Relaxed point defects in Zn2SnSiN4 (Pmn21)

Each is one defect in a periodic cell, named by the atoms that it adds and removes. Nearby atoms may have rearranged, and its site needn't be the most stable one. Unless it was free, the lattice is the bulk crystal's, which may come from another functional.

C in place of one N atom (CN31Si8Sn8Zn16, charge +1, atomic moments summing to 1.4 μB), loosely relaxed in r2SCAN:
64
Lattice="6.3482 5.6235 -5.2562 6.3482 -5.6235 -5.2562 -6.3482 5.6235 -5.2562" pbc="T T T"
N 6.356 3.816 -14.023
N 4.6 6.62 -13.74
Zn 4.756 4.696 -13.142
N 3.175 1.802 -11.383
N 9.535 1.83 -11.4
N 3.174 7.429 -11.406
N 6.343 2.138 -11.08
N 1.425 4.619 -11.108
N 4.917 4.625 -11.1
Zn 1.579 0.925 -10.508
Zn 4.773 0.922 -10.517
Zn 11.118 0.918 -10.523
Zn 7.923 0.969 -10.546
Sn 3.171 3.662 -10.518
Si 0 3.789 -10.508
Si 6.343 3.797 -10.509
Zn 1.574 6.544 -10.536
Zn 4.752 6.536 -10.515
Si 0.003 9.412 -10.513
N 6.32 -1.817 -8.751
N 0.008 3.822 -8.761
N 6.346 3.815 -8.765
N 3.177 -2.113 -8.452
N 1.749 1.004 -8.468
N 4.601 1.008 -8.478
N 8.095 0.992 -8.496
N -1.742 6.619 -8.469
N 4.606 6.628 -8.479
N 1.757 6.655 -8.499
N 9.535 -2.129 -8.423
N 3.167 3.509 -8.434
Zn 1.593 -0.92 -7.882
Zn 4.738 -0.91 -7.878
Zn 7.953 -0.936 -7.897
Si 3.175 1.836 -7.873
Si 9.526 1.834 -7.897
Sn -0.005 1.953 -7.904
Sn 6.347 1.958 -7.895
Zn -1.6 4.694 -7.88
Zn 1.605 4.745 -7.916
Zn 4.753 4.698 -7.877
Si -3.165 7.455 -7.872
Si 3.186 7.471 -7.887
Sn -0.002 7.585 -7.893
N 3.188 1.793 -6.129
N -4.929 4.627 -5.852
N 6.352 -3.501 -5.809
N 1.422 -0.994 -5.846
N 4.924 -1 -5.847
N -0.013 2.111 -5.829
N 6.356 2.121 -5.825
N -1.476 4.613 -5.838
C 1.434 4.643 -5.839
N 4.94 4.618 -5.847
Sn 3.173 -1.94 -5.26
Zn 1.581 0.933 -5.259
Zn 4.78 0.924 -5.253
Sn -3.206 3.659 -5.266
Sn 3.205 3.656 -5.246
Si -0.072 3.765 -5.238
N 3.171 -2.124 -3.196
N 1.754 1.003 -3.219
Zn 1.597 -0.925 -2.634
Sn 0.007 1.941 -2.618

C in place of one N atom (CN31Si8Sn8Zn16, atomic moments summing to 0.7 μB), loosely relaxed in r2SCAN:
64
Lattice="6.3482 5.6235 -5.2562 6.3482 -5.6235 -5.2562 -6.3482 5.6235 -5.2562" pbc="T T T"
N 6.348 3.814 -14.023
N 4.592 6.625 -13.768
Zn 4.751 4.707 -13.151
Si 3.192 7.47 -13.149
N 3.169 1.827 -11.399
N 9.527 1.826 -11.4
N 3.219 7.441 -11.392
N 6.348 2.117 -11.076
N 1.43 4.644 -11.104
N 4.918 4.6 -11.11
Zn 1.567 0.935 -10.542
Zn 11.129 0.935 -10.542
Zn 4.758 0.956 -10.509
Zn 7.938 0.956 -10.509
Sn 3.163 3.672 -10.513
Si 6.348 3.777 -10.515
Zn 4.801 6.51 -10.502
Zn 1.592 6.567 -10.514
Si 0 9.413 -10.508
N 0 3.822 -8.788
N 6.348 3.812 -8.772
N 6.348 -1.751 -8.737
N 3.179 -2.115 -8.451
N 9.517 -2.115 -8.451
N 1.756 1.002 -8.513
N 4.594 1.024 -8.467
N 8.103 1.024 -8.468
N -1.751 6.637 -8.477
N 1.751 6.637 -8.478
N 4.599 6.628 -8.466
N 3.166 3.512 -8.443
Zn 1.598 -0.916 -7.895
Zn 4.737 -0.902 -7.877
Zn 7.959 -0.902 -7.877
Si 3.157 1.845 -7.892
Sn 0 1.958 -7.916
Sn 6.348 1.963 -7.886
Zn -1.584 4.705 -7.889
Zn 1.584 4.705 -7.889
Zn 4.754 4.699 -7.888
Si 3.176 7.47 -7.884
Sn 0 7.585 -7.889
N 3.128 1.818 -6.136
N 1.43 -1.024 -5.854
N -4.925 4.617 -5.852
N 4.924 4.617 -5.852
N 6.348 -3.478 -5.845
N 4.917 -0.979 -5.847
C 0 2.12 -5.809
N 6.348 2.12 -5.818
N -1.437 4.662 -5.842
N 1.437 4.663 -5.842
Sn 3.184 -1.952 -5.257
Si 6.348 -1.819 -5.266
Zn 4.756 0.943 -5.257
Sn -3.17 3.682 -5.259
Sn 3.169 3.682 -5.258
Zn 1.548 0.886 -5.245
Si 0.001 3.865 -5.227
N 3.182 -2.111 -3.187
N 1.75 1.004 -3.211
Sn 0 1.984 -2.66
Zn 1.594 -0.925 -2.631
Si 3.172 1.847 -2.627

C in place of one N atom (CN31Si8Sn8Zn16, charge +2, atomic moments summing to 0.6 μB), loosely relaxed in r2SCAN:
64
Lattice="6.3482 5.6235 -5.2562 6.3482 -5.6235 -5.2562 -6.3482 5.6235 -5.2562" pbc="T T T"
N 6.325 3.795 -14.031
N 4.59 6.634 -13.726
Zn 4.757 4.702 -13.171
Si 3.179 7.479 -13.112
N 3.167 1.801 -11.417
N 9.545 1.809 -11.381
N 3.188 7.459 -11.378
N 1.494 4.694 -11.27
N 6.337 2.121 -11.071
N 4.956 4.641 -11.108
Sn 3.186 3.703 -10.672
Si 0.181 3.779 -10.618
Zn 1.577 0.881 -10.508
Zn 11.147 0.95 -10.499
Zn 4.761 0.95 -10.51
Zn 7.933 0.993 -10.478
Si 6.36 3.777 -10.5
Zn 1.584 6.57 -10.543
Zn 4.76 6.561 -10.503
Si 0.008 9.391 -10.508
C 0.934 3.462 -8.87
N 6.335 -1.77 -8.759
N 6.298 3.802 -8.751
N 2.368 3.28 -8.732
N 9.535 -2.135 -8.47
N 4.523 1.08 -8.498
N 8.087 1.076 -8.476
N -1.75 6.613 -8.494
N 4.603 6.644 -8.478
N 1.752 6.709 -8.497
N 3.23 -2.107 -8.408
N 1.677 0.757 -8.442
Zn 7.972 -0.872 -8.005
Si 3.005 1.694 -7.901
Sn 6.309 1.951 -7.866
Si 3.199 7.489 -7.86
Sn -0.033 7.602 -7.88
Zn 1.584 -1.074 -7.825
Zn 4.767 -0.886 -7.849
Sn 0.008 1.844 -7.806
Zn -1.798 4.8 -7.757
Zn 4.994 4.877 -7.79
Zn 1.549 4.996 -7.662
N 3.141 1.822 -6.182
N 6.39 -3.514 -5.859
N -4.919 4.589 -5.861
N 1.461 -1.039 -5.793
N 0.004 2.114 -5.756
N 6.328 2.112 -5.814
N -1.42 4.632 -5.833
N 4.926 4.624 -5.843
N 1.437 4.65 -5.772
N 5.027 -1.013 -5.736
Sn 3.239 -1.961 -5.251
Zn 4.767 0.933 -5.273
Sn 3.188 3.652 -5.27
Zn 1.58 0.898 -5.247
Sn -3.176 3.669 -5.214
Si -0.005 3.788 -5.236
N 3.235 -2.105 -3.184
N 1.749 0.985 -3.229
Sn 0.025 1.992 -2.668
Zn 1.599 -0.942 -2.634
Si 3.163 1.829 -2.643

C in place of one N atom (CN31Si8Sn8Zn16, charge +3), loosely relaxed in r2SCAN:
64
Lattice="6.3482 5.6235 -5.2562 6.3482 -5.6235 -5.2562 -6.3482 5.6235 -5.2562" pbc="T T T"
N 6.336 3.806 -14.021
N 4.631 6.628 -13.682
Zn 4.752 4.688 -13.144
Si 3.197 7.475 -13.113
N 3.137 1.82 -11.435
N 9.515 1.792 -11.358
N 3.211 7.456 -11.364
N 6.326 2.125 -11.082
N 1.42 4.631 -11.094
N 4.909 4.609 -11.11
Zn 1.575 0.917 -10.548
Zn 11.117 0.922 -10.5
Zn 4.713 1.007 -10.513
Sn 3.15 3.636 -10.539
Si 6.336 3.792 -10.494
Zn 1.557 6.548 -10.51
Si 0.011 9.417 -10.504
Zn 7.919 1.166 -10.414
Zn 4.497 6.374 -10.397
N -0.008 3.839 -8.759
N 6.349 3.798 -8.762
N 6.25 -1.768 -8.646
N 9.502 -2.11 -8.483
N 1.791 0.968 -8.496
N 4.628 0.997 -8.498
N 8.118 0.989 -8.456
N 3.194 3.474 -8.456
N -1.767 6.623 -8.48
N 3.133 -2.139 -8.409
N 1.736 6.597 -8.427
N 4.591 6.631 -8.45
Zn 1.664 4.683 -8.057
Sn 0.061 1.938 -8.044
Zn 1.566 -0.943 -7.864
Zn 7.95 -0.927 -7.873
Si 3.216 1.804 -7.894
Sn 6.35 1.953 -7.864
Zn -1.63 4.703 -7.882
Zn 4.77 4.68 -7.89
Sn -0.027 7.577 -7.894
Zn 4.647 -0.89 -7.809
Si 3.154 7.459 -7.845
N 3.256 1.726 -6.161
N 0.548 2.751 -5.982
C 1.285 3.911 -5.951
N -4.954 4.641 -5.866
N 4.956 4.643 -5.862
N 6.339 -3.5 -5.785
N 1.41 -0.997 -5.839
N 4.907 -1.012 -5.824
N 6.371 2.126 -5.803
N -1.605 4.695 -5.823
Si 6.335 -1.824 -5.259
Zn 1.723 0.868 -5.253
Sn 3.336 3.568 -5.29
Sn 3.176 -1.943 -5.233
Zn 4.83 0.893 -5.24
Sn -3.287 3.673 -5.207
Si -0.277 4.033 -5.047
N 1.71 1.028 -3.254
N 3.166 -2.122 -3.171
Si 3.156 1.841 -2.656
Zn 1.581 -0.922 -2.637
Sn -0.017 1.952 -2.59

C in place of one N atom (CN79Si20Sn20Zn40, charge -1), relaxed in r2SCAN:
160
Lattice="-12.6963 0 0 -6.3482 -5.6235 10.5124 -6.3482 11.247 5.2562" pbc="T T T"
N -10.937 0.996 2.005
N -8.088 0.996 2.023
N -4.608 0.995 2.023
N -1.759 0.997 2.006
N -9.523 3.497 2.062
N -3.178 3.497 2.063
Zn -14.29 -0.91 2.624
Zn -11.104 -0.911 2.624
Zn -7.946 -0.928 2.618
Zn -4.749 -0.93 2.619
Si -9.522 1.824 2.62
Si -3.174 1.824 2.62
Sn -6.347 1.948 2.631
Zn -14.278 4.677 2.631
Zn -11.118 4.679 2.629
Zn -7.952 4.687 2.623
Zn -4.75 4.687 2.625
Sn -12.696 1.949 2.686
N -15.904 1.802 4.36
N -9.489 1.802 4.36
N -15.881 7.455 4.365
N -9.515 7.454 4.365
N -14.13 -1.025 4.66
N -11.262 -1.026 4.66
N -7.77 -1.005 4.657
N -4.926 -1.007 4.658
N -6.349 2.12 4.698
N -7.78 4.616 4.664
N -4.92 4.617 4.665
N -14.13 4.67 4.671
N -11.266 4.67 4.67
N -6.35 7.744 4.684
N -12.699 7.754 4.689
C -12.697 2.079 4.757
Sn -15.871 -1.958 5.25
Sn -9.519 -1.957 5.249
Zn -14.252 0.932 5.248
Zn -11.141 0.932 5.246
Sn -15.848 3.654 5.238
Sn -9.548 3.654 5.238
Zn -17.468 6.546 5.241
Zn -7.928 6.545 5.241
Zn -11.113 6.572 5.249
Sn -15.875 9.305 5.249
Sn -9.516 9.304 5.248
Si -6.348 9.41 5.249
Si -12.696 -1.842 5.251
Si -6.348 -1.844 5.25
Zn -7.923 0.924 5.256
Zn -4.774 0.924 5.254
Si -12.698 3.803 5.268
Si -6.349 3.785 5.256
Zn -14.286 6.572 5.251
Si -12.696 9.415 5.252
N -12.696 -1.825 6.997
N -6.349 -1.822 6.992
N -6.348 3.807 7
N -12.696 3.863 7.029
N -19.045 9.43 6.992
N -12.696 9.429 6.995
N -15.872 -2.127 7.316
N -9.522 -2.127 7.315
N -17.304 0.993 7.295
N -14.466 0.98 7.317
N -10.927 0.981 7.316
N -8.089 0.994 7.296
N -15.871 3.491 7.313
N -9.523 3.492 7.314
N -17.295 6.626 7.284
N -14.45 6.634 7.29
N -10.943 6.634 7.289
N -8.097 6.625 7.285
N -15.876 9.13 7.316
N -9.517 9.129 7.315
Sn -12.696 1.96 7.809
Si -15.87 -3.789 7.881
Si -9.521 -3.789 7.881
Sn -12.695 -3.675 7.878
Sn -6.348 -3.674 7.872
Zn -17.45 -0.937 7.877
Zn -14.292 -0.935 7.88
Zn -11.101 -0.934 7.882
Zn -7.946 -0.936 7.876
Si -15.875 1.829 7.889
Si -9.518 1.829 7.89
Sn -6.348 1.954 7.881
Zn -17.44 4.691 7.865
Zn -14.305 4.7 7.877
Zn -11.088 4.701 7.878
Zn -7.952 4.69 7.865
Si -15.873 7.466 7.881
Si -9.519 7.465 7.881
Sn -19.044 7.578 7.874
Sn -12.696 7.574 7.874
N -15.87 -3.808 9.621
N -9.523 -3.807 9.621
N -15.882 1.818 9.634
N -9.511 1.819 9.635
N -15.868 7.436 9.623
N -9.524 7.436 9.623
N -19.045 -3.501 9.93
N -12.696 -3.505 9.942
N -17.619 -1.004 9.911
N -14.121 -1.006 9.921
N -11.273 -1.004 9.923
N -7.776 -1.003 9.911
N -19.045 2.12 9.949
N -12.697 2.125 9.907
N -20.467 4.623 9.911
N -17.621 4.623 9.911
N -14.125 4.624 9.918
N -11.267 4.624 9.919
N -19.045 7.735 9.943
N -12.698 7.739 9.942
Zn -17.472 -4.69 10.508
Zn -14.274 -4.692 10.505
Zn -11.117 -4.692 10.505
Zn -7.92 -4.691 10.509
Sn -15.872 -1.956 10.51
Sn -9.522 -1.955 10.511
Si -19.046 -1.841 10.51
Si -12.697 -1.842 10.516
Zn -17.471 0.921 10.508
Zn -14.263 0.934 10.482
Zn -11.13 0.937 10.483
Zn -7.923 0.922 10.512
Sn -15.872 3.671 10.504
Sn -9.519 3.672 10.505
Si -19.043 3.785 10.508
Si -12.695 3.777 10.494
Zn -14.274 6.548 10.5
Zn -20.622 6.55 10.498
Zn -17.468 6.552 10.498
Zn -11.12 6.55 10.5
N -19.046 -1.826 12.239
N -12.694 3.796 12.242
N -12.698 -1.822 12.258
N -19.042 3.804 12.252
N -20.793 0.996 12.55
N -17.295 0.997 12.546
N -14.447 0.996 12.536
N -10.945 0.997 12.537
N -20.794 6.62 12.54
N -17.294 6.62 12.54
N -14.445 6.619 12.54
N -10.946 6.619 12.54
N -22.215 3.503 12.571
N -15.869 3.503 12.57
Si -22.218 1.838 13.135
Si -15.869 1.837 13.134
Sn -19.044 1.949 13.136
Sn -12.696 1.946 13.127
Zn -20.637 4.692 13.13
Zn -17.444 4.692 13.13
Zn -14.285 4.689 13.124
Zn -11.1 4.689 13.124
N -23.972 4.625 15.162
N -20.47 4.627 15.17
N -17.618 4.627 15.169
N -14.116 4.626 15.162
